Relaxed structures: Pm-3m Ba3SnO(111) on P63/mmc V2AlC(0001)

1 cell of Ba3SnO(111) on 7 of V2AlC(0001), with [1-10] along [5-4-10]; the film is strained by −0.9% and −0.9% in the plane and +0.7% along its normal. The learned potential PET-MAD placed the film on the substrate, for up to three pairs of terminations. DFT then relaxed up to 6 Å on each side of the interface, with the rest of the substrate held and the rest of the film rigid, and the same atoms of each slab alone.

The interface (14 Al, 12 Ba, 14 C, 4 O, 4 Sn and 28 V atoms), relaxed in r2SCAN+rVV10:
76
Lattice="-1.4399 7.4818 0 -5.7595 -4.9878 0 0 0 38.4" pbc="T T F"
Al -5.758 -3.321 7.573
Al -4.318 -0.827 7.573
Al -1.438 -0.827 7.573
Al -5.758 1.667 7.573
Al -2.878 1.667 7.573
Al -4.318 4.161 7.573
Al -1.438 4.161 7.573
V -5.759 -1.661 9.777
V -2.879 -1.661 9.777
V -4.319 0.833 9.777
V -1.439 0.833 9.777
V -5.759 3.327 9.777
V -2.879 3.327 9.777
V -1.439 5.821 9.777
C -5.759 -4.984 10.901
C -4.319 -2.49 10.901
C -5.759 0.004 10.901
C -2.88 0.003 10.901
C -4.319 2.497 10.901
C -1.44 2.497 10.901
C -2.88 4.991 10.901
V -5.759 -3.323 12.033
V -4.319 -0.829 12.033
V -1.439 -0.829 12.033
V -5.759 1.665 12.033
V -2.879 1.665 12.033
V -4.319 4.159 12.033
V -1.439 4.159 12.033
Al -5.76 -1.663 14.181
Al -2.88 -1.663 14.181
Al -4.32 0.831 14.181
Al -1.44 0.831 14.181
Al -5.76 3.325 14.181
Al -2.88 3.325 14.181
Al -1.44 5.819 14.181
V -5.763 -3.325 16.346
V -4.316 -0.837 16.344
V -1.439 -0.833 16.299
V -1.434 4.159 16.344
V -5.748 1.656 16.351
V -2.878 1.671 16.352
V -4.327 4.151 16.352
C -4.316 -2.497 17.479
C -5.757 -0.001 17.475
C -2.901 0.008 17.457
C -7.178 2.51 17.456
C -4.318 2.492 17.487
C -1.438 2.493 17.476
C -2.873 4.963 17.455
V -5.756 -1.662 18.536
V -2.814 -1.63 18.522
V -1.444 0.76 18.525
V -1.496 5.858 18.52
V -4.364 0.843 18.603
V -2.866 3.277 18.595
V -5.722 3.354 18.6
O -1.426 -0.825 19.857
Sn -4.315 2.481 21.068
Ba -3.517 -1.408 21.518
Ba -0.873 1.281 21.543
Ba -1.327 5.106 21.519
O -5.713 -1.641 23.118
Ba -4.897 0.476 24.499
Ba -4.288 -3.325 24.571
Sn -1.383 -0.802 24.684
Ba -2.046 3.026 24.657
O -4.273 2.514 26.187
Ba -2.841 0.861 27.703
Ba -6.413 2.101 27.712
Ba -3.557 4.582 27.711
Sn -5.711 -1.643 27.936
O -1.395 -0.816 29.562
Ba -3.548 -1.224 30.845
Ba -0.672 1.258 30.835
Sn -4.271 2.51 30.768
Ba -1.398 5.002 30.835

The strained slab of Pm-3m Ba3SnO(111) alone (12 Ba, 4 O and 4 Sn atoms), relaxed in r2SCAN+rVV10:
20
Lattice="-1.4399 7.4818 0 -5.7595 -4.9878 0 0 0 24" pbc="T T F"
O -1.657 -1.025 6.844
Ba -3.847 -1.534 7.106
Ba -1.526 4.872 7.542
Ba -0.975 1.008 7.869
Sn -4.36 2.409 7.95
O -5.747 -1.723 9.317
Ba -4.228 -3.34 10.742
Ba -4.929 0.354 10.716
Ba -2.075 2.958 10.893
Sn -1.343 -0.855 11.096
O -4.263 2.47 12.493
Ba -2.831 0.817 14.009
Ba -6.403 2.057 14.018
Ba -3.547 4.538 14.017
Sn -5.702 -1.687 14.242
O -1.385 -0.86 15.868
Ba -0.662 1.214 17.141
Sn -4.261 2.466 17.074
Ba -1.389 4.957 17.141
Ba -3.538 -1.268 17.151

The interface (14 Al, 12 Ba, 14 C, 4 O, 4 Sn and 28 V atoms), relaxed in r2SCAN+rVV10:
76
Lattice="-1.4399 7.4818 0 -5.7595 -4.9878 0 0 0 38.4" pbc="T T F"
Al -5.758 -3.321 7.117
Al -4.318 -0.827 7.117
Al -1.438 -0.827 7.117
Al -5.758 1.667 7.117
Al -2.878 1.667 7.117
Al -4.318 4.161 7.117
Al -1.438 4.161 7.117
V -5.759 -1.661 9.322
V -2.879 -1.661 9.322
V -4.319 0.833 9.322
V -1.439 0.833 9.322
V -5.759 3.327 9.322
V -2.879 3.327 9.322
V -1.439 5.821 9.322
C -5.759 -4.984 10.445
C -4.319 -2.49 10.445
C -5.759 0.004 10.445
C -2.88 0.003 10.445
C -4.319 2.497 10.445
C -1.44 2.497 10.445
C -2.88 4.991 10.445
V -5.759 -3.323 11.577
V -4.319 -0.829 11.577
V -1.439 -0.829 11.577
V -5.759 1.665 11.577
V -2.879 1.665 11.577
V -4.319 4.159 11.577
V -1.439 4.159 11.577
Al -5.76 -1.663 13.726
Al -2.88 -1.663 13.726
Al -4.32 0.831 13.726
Al -1.44 0.831 13.726
Al -5.76 3.325 13.726
Al -2.88 3.325 13.726
Al -1.44 5.819 13.726
V -5.747 -3.344 15.876
V -4.329 -0.822 15.88
V -1.425 -0.828 15.878
V -5.76 1.661 15.92
V -2.9 1.661 15.876
V -4.324 4.142 15.879
V -1.429 4.174 15.875
C -4.319 -2.496 16.989
C -2.88 0 16.988
C -1.439 2.493 16.975
C -2.878 4.987 16.985
C -5.761 0.01 17.065
C -7.189 2.489 17.066
C -4.327 2.486 17.064
V -5.76 -1.695 18.064
V -2.877 -1.663 18.058
V -1.468 0.849 18.065
V -2.85 3.34 18.064
V -4.292 0.808 18.163
V -5.752 3.358 18.163
V -1.475 5.805 18.163
Sn -5.766 1.658 20.497
Ba -5.109 -1.806 21.061
Ba -1.899 0.316 21.055
Ba -3.1 3.958 21.056
O -1.449 2.478 22.539
Sn -2.89 -1.679 24.019
Ba -5.697 -4.102 24.183
Ba -6.599 -0.422 24.199
Ba -3.577 1.957 24.185
O -5.77 1.644 25.672
Sn -1.449 2.474 27.167
Ba -4.319 -0.023 27.302
Ba -5.044 3.737 27.306
Ba -2.183 6.21 27.31
O -2.893 -1.68 28.767
Sn -5.773 1.645 30.198
Ba -5.041 -2.088 30.616
Ba -2.171 0.391 30.624
Ba -2.906 4.154 30.625
O -1.457 2.484 31.311

The strained slab of Pm-3m Ba3SnO(111) alone (12 Ba, 4 O and 4 Sn atoms), relaxed in r2SCAN+rVV10:
20
Lattice="-1.4399 7.4818 0 -5.7595 -4.9878 0 0 0 24" pbc="T T F"
Ba -5.082 -2.111 6.838
Ba -2.166 0.411 6.833
Ba -2.878 4.107 6.835
Sn -5.772 1.644 6.916
O -1.455 2.468 8.157
Sn -2.894 -1.69 9.665
Ba -5.763 -4.193 10.01
Ba -6.486 -0.416 10.008
Ba -3.631 2.053 10.006
O -5.772 1.643 11.503
Sn -1.451 2.473 12.997
Ba -4.321 -0.025 13.132
Ba -5.046 3.736 13.136
Ba -2.186 6.209 13.14
O -2.895 -1.681 14.598
Sn -5.775 1.643 16.029
Ba -5.043 -2.089 16.446
Ba -2.174 0.39 16.455
Ba -2.909 4.152 16.455
O -1.459 2.483 17.141

The interface (14 Al, 12 Ba, 14 C, 4 O, 4 Sn and 28 V atoms), relaxed in r2SCAN+rVV10:
76
Lattice="-1.4399 7.4818 0 -5.7595 -4.9878 0 0 0 38.4" pbc="T T F"
V -5.761 -3.327 7.106
V -4.321 -0.833 7.106
V -1.441 -0.833 7.106
V -5.761 1.661 7.106
V -2.881 1.661 7.106
V -4.321 4.155 7.106
V -1.441 4.155 7.106
C -4.319 -2.495 8.171
C -5.759 -0.001 8.171
C -2.879 -0.001 8.171
C -4.319 2.493 8.171
C -1.439 2.493 8.171
C -2.879 4.987 8.171
C -1.44 7.481 8.171
V -5.757 -1.663 9.305
V -2.877 -1.663 9.305
V -4.317 0.831 9.305
V -1.437 0.831 9.305
V -5.757 3.325 9.305
V -2.877 3.325 9.305
V -1.437 5.819 9.305
Al -5.76 -3.325 11.457
Al -4.32 -0.831 11.457
Al -1.44 -0.831 11.457
Al -5.76 1.663 11.457
Al -2.88 1.663 11.457
Al -4.32 4.157 11.457
Al -1.44 4.157 11.457
V -5.765 -1.659 13.608
V -2.877 -1.669 13.598
V -4.327 0.832 13.599
V -1.436 0.837 13.599
V -5.76 3.325 13.599
V -2.877 3.328 13.609
V -1.44 5.814 13.608
C -5.759 -4.983 14.723
C -4.314 -2.5 14.723
C -5.77 0.002 14.741
C -2.881 -0.001 14.71
C -4.328 2.491 14.725
C -1.433 2.499 14.738
C -2.88 4.975 14.74
V -4.319 -0.837 15.825
V -1.439 -0.835 15.825
V -2.884 1.661 15.823
V -5.748 -3.323 15.852
V -5.771 1.667 15.856
V -4.325 4.142 15.859
V -1.444 4.153 15.901
Al -2.882 -1.612 17.915
Al -4.274 0.808 17.897
Al -1.47 0.806 17.887
Al -5.764 -1.684 18.053
Al -5.774 3.317 18.114
Al -2.911 3.33 18.064
Al -1.423 5.826 18.063
Sn -1.483 4.128 20.579
Ba -3.614 -2.181 21.065
Ba -0.805 0.44 21.058
Ba -4.47 1.578 21.067
O -5.844 3.268 22.512
Sn -2.96 -0.052 24.041
Ba -5.78 -2.51 24.238
Ba -3.669 3.629 24.235
Ba -6.609 1.242 24.251
O -1.52 4.105 25.709
Sn -5.838 3.275 27.203
Ba -5.11 -0.46 27.339
Ba -2.241 2.012 27.346
Ba -2.97 5.781 27.343
O -2.962 -0.053 28.804
Sn -1.522 4.103 30.235
Ba -3.683 -2.117 30.652
Ba -0.822 0.358 30.661
Ba -4.395 1.607 30.661
O -5.85 3.273 31.347
